Relaxed point defects in Li3WO6Nb2 (P-1)

Each is one defect in a periodic cell, named by the atoms that it adds and removes. Nearby atoms may have rearranged, and its site needn't be the most stable one. Unless it was free, the lattice is the bulk crystal's, which may come from another functional.

One interstitial H atom (HLi36Nb24O72W12, charge +1), loosely relaxed in r2SCAN:
145
Lattice="-8.6199 -5.0235 -0.006 -8.6507 5.0163 -0.0066 1.4395 -4.1812 -15.6928" pbc="T T T"
O -10.071 -5.867 -14.434
O -7.191 -5.867 -14.433
O -4.313 -5.865 -14.43
O -14.396 -3.359 -14.441
O -11.517 -3.357 -14.436
O -8.638 -3.356 -14.436
O -5.759 -3.355 -14.432
O -2.882 -3.354 -14.429
O -0.006 -3.353 -14.428
O -10.086 -0.848 -14.433
O -7.209 -0.847 -14.433
O -4.328 -0.846 -14.429
Nb -7.19 -7.539 -13.09
Nb -11.514 -5.028 -13.092
Nb -8.633 -5.028 -13.093
Nb -5.756 -5.026 -13.087
Nb -2.877 -5.025 -13.086
Nb -12.962 -2.521 -13.092
Nb -10.08 -2.52 -13.09
Nb -7.202 -2.518 -13.088
Nb -4.324 -2.517 -13.085
Nb -1.447 -2.515 -13.082
Nb -8.652 -0.008 -13.089
Nb -5.772 -0.007 -13.092
O -10.07 -5.856 -11.735
O -7.198 -5.862 -11.726
O -4.315 -5.856 -11.729
O -14.405 -3.372 -11.75
O -11.518 -3.362 -11.739
O -8.635 -3.37 -11.744
O -5.759 -3.359 -11.736
O -2.885 -3.363 -11.734
O -0.006 -3.357 -11.732
O -10.091 -0.846 -11.726
O -7.206 -0.835 -11.734
O -4.334 -0.84 -11.722
Li -5.789 -6.716 -10.559
Li -8.643 -1.702 -10.552
Li -8.624 -6.697 -10.508
Li -12.96 -4.208 -10.494
Li -10.076 -4.202 -10.482
Li -7.183 -4.19 -10.474
Li -4.329 -4.184 -10.458
Li -11.533 -1.697 -10.545
Li -5.75 -1.674 -10.506
Li -2.9 -1.695 -10.535
Li -10.09 0.826 -10.472
Li -7.235 0.828 -10.462
O -13.077 -2.503 -9.392
O -9.923 -2.635 -9.274
O -7.2 -2.438 -9.346
O -1.472 -2.43 -9.344
O -15.807 -2.592 -9.245
O -4.274 -2.58 -9.231
O -5.794 -4.972 -9.104
O -11.53 -4.943 -9.105
O -8.662 0.06 -9.106
O -11.502 0.037 -8.974
O -8.589 -5.061 -8.929
O -5.74 -0.021 -8.929
H -11.516 -1.675 -8.476
W -14.279 -3.19 -7.87
W -11.58 -3.177 -7.933
W -8.485 -3.21 -7.864
W -2.746 -3.197 -7.855
W -5.846 -3.14 -7.882
W -8.753 1.881 -7.891
W -7.092 -6.064 -7.803
W -13.135 -0.957 -7.844
W -9.921 -1.021 -7.818
W -7.302 -0.973 -7.84
W -4.217 -1.041 -7.803
W -1.565 -0.98 -7.831
O -10.098 -4.139 -6.774
O -7.219 0.872 -6.762
O -4.332 -4.17 -6.75
O -7.147 -4.252 -6.59
O -10.044 0.754 -6.604
O -4.293 0.821 -6.612
O -11.545 -1.597 -6.48
O -5.79 -1.589 -6.457
O -0.044 -1.586 -6.455
O -14.367 -1.747 -6.354
O -8.585 -1.748 -6.358
O -2.843 -1.736 -6.339
Li -11.492 -0.003 -5.258
Li -8.59 -5.013 -5.242
Li -5.755 -5.005 -5.225
Li -12.918 -2.495 -5.179
Li -10.079 -2.509 -5.208
Li -7.164 -2.499 -5.166
Li -4.313 -2.511 -5.195
Li -8.64 0.009 -5.23
Li -5.736 0.011 -5.243
Li -2.889 0.01 -5.227
Li -10.067 2.527 -5.167
Li -7.216 2.504 -5.193
O -8.622 -3.354 -3.981
O -11.495 -3.349 -3.99
O -5.739 -3.345 -3.984
O -15.826 -0.833 -3.979
O -12.945 -0.825 -3.98
O -10.067 -0.831 -3.978
O -7.187 -0.821 -3.975
O -4.312 -0.826 -3.973
O -1.43 -0.819 -3.969
O -11.516 1.664 -3.982
O -8.633 1.673 -3.988
O -5.759 1.668 -3.978
Nb -10.058 -4.183 -2.624
Nb -7.179 -4.182 -2.622
Nb -14.383 -1.674 -2.631
Nb -11.505 -1.671 -2.629
Nb -8.625 -1.672 -2.628
Nb -5.748 -1.67 -2.623
Nb -2.87 -1.669 -2.623
Nb -12.952 0.835 -2.627
Nb -10.073 0.836 -2.627
Nb -7.195 0.838 -2.622
Nb -4.316 0.839 -2.622
Nb -8.642 3.349 -2.625
O -11.501 -3.343 -1.284
O -8.622 -3.343 -1.281
O -5.744 -3.341 -1.279
O -15.825 -0.838 -1.284
O -12.947 -0.836 -1.283
O -10.068 -0.835 -1.282
O -7.191 -0.834 -1.279
O -4.312 -0.832 -1.277
O -1.434 -0.831 -1.274
O -11.515 1.675 -1.283
O -8.638 1.677 -1.282
O -5.759 1.678 -1.279
Li -12.944 -2.515 -0.014
Li -10.066 -2.514 -0.012
Li -7.187 -2.514 -0.01
Li -4.309 -2.512 -0.007
Li -14.391 -0.006 -0.015
Li -11.512 -0.005 -0.013
Li -8.634 -0.004 -0.012
Li -5.755 -0.002 -0.008
Li -2.878 -0.002 -0.006
Li 0 -0.001 -0.005
Li -10.082 2.505 -0.012
Li -7.203 2.506 -0.01

One interstitial H atom (HLi36Nb24O72W12, charge -1), loosely relaxed in r2SCAN:
145
Lattice="-8.6199 -5.0235 -0.006 -8.6507 5.0163 -0.0066 1.4395 -4.1812 -15.6928" pbc="T T T"
Li -12.946 -4.189 -15.701
Li -4.31 -4.188 -15.695
Li -1.432 -4.185 -15.692
Li -11.515 -1.677 -15.701
Li -2.879 -1.676 -15.692
O -10.055 -5.865 -14.435
O -7.174 -5.859 -14.437
O -4.295 -5.859 -14.43
O -14.374 -3.351 -14.443
O -11.501 -3.354 -14.438
O -8.623 -3.354 -14.439
O -5.743 -3.352 -14.436
O -2.865 -3.349 -14.429
O 0.013 -3.345 -14.433
O -10.069 -0.843 -14.438
O -7.189 -0.843 -14.441
O -4.31 -0.843 -14.433
Nb -7.166 -7.528 -13.091
Nb -11.496 -5.024 -13.086
Nb -8.618 -5.022 -13.089
Nb -5.737 -5.018 -13.083
Nb -2.858 -5.018 -13.08
Nb -12.938 -2.514 -13.084
Nb -10.065 -2.518 -13.089
Nb -7.184 -2.514 -13.087
Nb -4.308 -2.514 -13.079
Nb -1.428 -2.51 -13.076
Nb -8.628 -0.001 -13.092
Nb -5.75 -0.002 -13.092
O -14.37 -3.357 -11.755
O 0.025 -3.342 -11.751
O -10.066 -0.845 -11.758
O -7.182 -0.834 -11.755
O -10.052 -5.854 -11.737
O -7.178 -5.852 -11.738
O -4.293 -5.848 -11.733
O -11.5 -3.359 -11.746
O -8.626 -3.363 -11.746
O -5.745 -3.354 -11.744
O -2.869 -3.358 -11.745
O -4.318 -0.837 -11.728
Li -5.723 -6.632 -10.468
Li -8.613 -1.745 -10.518
Li -2.896 -1.716 -10.486
Li -7.064 0.959 -10.51
Li -8.574 -6.69 -10.436
Li -10.096 -4.29 -10.398
Li -12.899 -4.207 -10.389
Li -7.168 -4.207 -10.407
Li -4.276 -4.219 -10.369
Li -11.453 -1.659 -10.411
Li -5.742 -1.645 -10.433
Li -9.844 0.798 -10.346
O -7.238 -2.472 -9.376
O -1.459 -2.449 -9.36
H -9.63 -0.773 -9.45
O -12.982 -2.455 -9.323
O -15.733 -2.418 -9.272
O -10.119 -2.825 -9.171
O -4.268 -2.597 -9.235
O -8.121 0.406 -9.176
O -11.565 -5.016 -9.1
O -5.784 -4.966 -9.098
O -8.598 -5.069 -8.935
O -5.662 -0.065 -8.921
O -11.634 -0.039 -8.932
W -8.512 -3.224 -7.857
W -5.859 -3.152 -7.885
W -2.733 -3.223 -7.856
W -10.065 -1.13 -7.89
W -7.357 -0.972 -7.888
W -8.686 1.868 -7.905
W -7.08 -6.05 -7.77
W -14.298 -3.225 -7.847
W -11.657 -3.192 -7.832
W -4.216 -1.073 -7.783
W -13.104 -1 -7.796
W -1.564 -0.994 -7.818
O -10.101 -4.179 -6.699
O -4.333 -4.159 -6.718
O -7.231 0.838 -6.696
O -10.053 0.725 -6.634
O -7.169 -4.215 -6.539
O -4.336 0.732 -6.542
O -11.676 -1.66 -6.367
O -8.642 -1.71 -6.403
O -5.83 -1.62 -6.45
O -0.054 -1.589 -6.415
O -14.406 -1.77 -6.307
O -2.828 -1.786 -6.322
Li -8.643 -4.999 -5.297
Li -5.769 -5.018 -5.265
Li -10.136 -2.521 -5.277
Li -11.505 -0.021 -5.317
Li -8.657 0.005 -5.338
Li -5.784 0.002 -5.322
Li -2.9 -0.009 -5.271
Li -4.333 -2.554 -5.248
Li -12.974 -2.53 -5.185
Li -7.189 -2.521 -5.232
Li -10.055 2.5 -5.212
Li -7.251 2.482 -5.244
O -11.507 -3.363 -3.967
O -8.631 -3.361 -3.971
O -5.745 -3.358 -3.969
O -15.833 -0.842 -3.957
O -10.08 -0.841 -3.966
O -7.196 -0.835 -3.966
O -4.316 -0.842 -3.955
O -1.438 -0.829 -3.95
O -11.524 1.651 -3.966
O -8.643 1.663 -3.977
O -5.768 1.656 -3.954
O -12.961 -0.833 -3.95
Nb -10.065 -4.191 -2.618
Nb -7.187 -4.191 -2.619
Nb -14.393 -1.685 -2.619
Nb -11.513 -1.682 -2.623
Nb -8.635 -1.681 -2.63
Nb -5.755 -1.679 -2.623
Nb -2.876 -1.681 -2.617
Nb -12.958 0.826 -2.617
Nb -10.08 0.824 -2.624
Nb -7.203 0.826 -2.62
Nb -4.324 0.826 -2.614
Nb -8.649 3.339 -2.62
O -11.506 -3.354 -1.271
O -8.627 -3.349 -1.273
O -5.75 -3.348 -1.268
O -15.833 -0.845 -1.272
O -12.953 -0.846 -1.268
O -10.073 -0.845 -1.274
O -7.198 -0.844 -1.273
O -4.318 -0.843 -1.266
O -1.439 -0.84 -1.263
O -11.519 1.665 -1.272
O -8.644 1.665 -1.274
O -5.767 1.665 -1.266
Li -10.062 -2.516 -0.008
Li -7.18 -2.515 -0.007
Li -17.264 -0.01 -0.014
Li -11.507 -0.009 -0.007
Li -8.629 -0.009 -0.008
Li -10.075 2.502 -0.009
Li -7.197 2.501 -0.006

One interstitial H atom (HLi36Nb24O72W12, atomic moments summing to 0.9 μB), loosely relaxed in r2SCAN:
145
Lattice="-8.6199 -5.0235 -0.006 -8.6507 5.0163 -0.0066 1.4395 -4.1812 -15.6928" pbc="T T T"
O -10.072 -5.864 -14.435
O -7.191 -5.864 -14.434
O -4.313 -5.863 -14.431
O -14.396 -3.356 -14.442
O -11.518 -3.355 -14.436
O -8.638 -3.353 -14.437
O -5.759 -3.352 -14.434
O -2.882 -3.351 -14.43
O -0.007 -3.351 -14.43
O -10.086 -0.846 -14.434
O -7.208 -0.845 -14.434
O -4.328 -0.843 -14.429
Nb -7.191 -7.537 -13.088
Nb -11.513 -5.024 -13.087
Nb -8.634 -5.024 -13.091
Nb -5.755 -5.022 -13.085
Nb -2.878 -5.022 -13.082
Nb -12.962 -2.518 -13.089
Nb -10.081 -2.518 -13.086
Nb -7.201 -2.515 -13.086
Nb -4.325 -2.515 -13.081
Nb -1.447 -2.512 -13.079
Nb -8.651 -0.005 -13.087
Nb -5.773 -0.004 -13.089
O -14.406 -3.369 -11.753
O -10.069 -5.851 -11.736
O -7.198 -5.857 -11.732
O -4.316 -5.854 -11.733
O -11.519 -3.357 -11.736
O -8.634 -3.366 -11.747
O -5.759 -3.357 -11.738
O -2.885 -3.357 -11.737
O -0.007 -3.354 -11.737
O -10.091 -0.844 -11.73
O -7.205 -0.833 -11.738
O -4.334 -0.835 -11.724
Li -8.623 -6.688 -10.48
Li -5.798 -6.699 -10.533
Li -11.546 -1.701 -10.523
Li -8.631 -1.686 -10.521
Li -5.745 -1.666 -10.474
Li -2.902 -1.683 -10.505
Li -12.966 -4.194 -10.442
Li -10.074 -4.201 -10.446
Li -7.178 -4.186 -10.438
Li -4.309 -4.19 -10.412
Li -10.098 0.824 -10.431
Li -7.239 0.835 -10.431
O -13.121 -2.487 -9.379
O -9.878 -2.629 -9.281
O -15.837 -2.539 -9.285
O -7.188 -2.434 -9.34
O -1.465 -2.423 -9.346
O -4.278 -2.565 -9.24
O -5.789 -4.965 -9.101
O -11.526 -4.948 -9.111
O -8.642 0.058 -9.122
O -11.493 0.074 -9.024
O -8.592 -5.052 -8.935
O -5.751 -0.023 -8.947
H -11.483 -1.661 -8.599
W -14.372 -3.208 -7.873
W -8.482 -3.199 -7.859
W -2.75 -3.199 -7.862
W -11.559 -3.147 -7.936
W -5.839 -3.142 -7.874
W -8.737 1.874 -7.889
W -7.09 -6.057 -7.803
W -13.124 -0.989 -7.845
W -9.9 -1.019 -7.819
W -7.289 -0.968 -7.819
W -4.218 -1.033 -7.801
W -1.562 -0.978 -7.83
O -4.323 -4.174 -6.745
O -10.079 -4.147 -6.742
O -7.253 0.833 -6.664
O -7.137 -4.251 -6.571
O -10.054 0.761 -6.591
O -4.306 0.794 -6.62
O -11.537 -1.621 -6.483
O -0.038 -1.587 -6.45
O -14.379 -1.759 -6.353
O -5.775 -1.603 -6.438
O -8.59 -1.753 -6.346
O -2.84 -1.731 -6.336
Li -8.592 -5.008 -5.274
Li -5.751 -5.014 -5.259
Li -11.494 -0.005 -5.3
Li -8.634 0.011 -5.262
Li -5.744 0.018 -5.28
Li -2.892 0.015 -5.268
Li -12.919 -2.522 -5.222
Li -10.085 -2.528 -5.242
Li -7.158 -2.509 -5.189
Li -4.312 -2.516 -5.225
Li -10.065 2.515 -5.197
Li -7.223 2.483 -5.221
O -11.497 -3.353 -3.988
O -8.621 -3.358 -3.976
O -5.738 -3.35 -3.98
O -15.827 -0.839 -3.976
O -12.945 -0.83 -3.981
O -10.068 -0.835 -3.976
O -7.186 -0.828 -3.968
O -4.313 -0.829 -3.969
O -1.431 -0.823 -3.965
O -11.517 1.662 -3.98
O -8.636 1.67 -3.98
O -5.759 1.664 -3.973
Nb -10.058 -4.187 -2.626
Nb -7.18 -4.187 -2.624
Nb -14.383 -1.678 -2.635
Nb -11.505 -1.675 -2.634
Nb -8.627 -1.676 -2.63
Nb -5.747 -1.672 -2.625
Nb -2.87 -1.673 -2.625
Nb -12.951 0.831 -2.63
Nb -10.075 0.831 -2.629
Nb -7.195 0.834 -2.622
Nb -4.317 0.835 -2.623
Nb -8.642 3.346 -2.626
O -11.501 -3.346 -1.283
O -8.623 -3.346 -1.279
O -5.743 -3.346 -1.277
O -15.825 -0.841 -1.282
O -12.948 -0.84 -1.283
O -10.07 -0.839 -1.281
O -7.192 -0.838 -1.276
O -4.312 -0.835 -1.274
O -1.435 -0.834 -1.272
O -11.516 1.672 -1.282
O -8.639 1.673 -1.279
O -5.758 1.675 -1.276
Li -12.944 -2.515 -0.013
Li -10.068 -2.515 -0.013
Li -7.188 -2.514 -0.01
Li -4.309 -2.513 -0.007
Li -14.391 -0.007 -0.015
Li -11.514 -0.006 -0.013
Li -8.635 -0.005 -0.012
Li -5.755 -0.003 -0.008
Li -2.878 -0.002 -0.006
Li 0 -0.001 -0.004
Li -10.082 2.504 -0.012
Li -7.202 2.506 -0.01
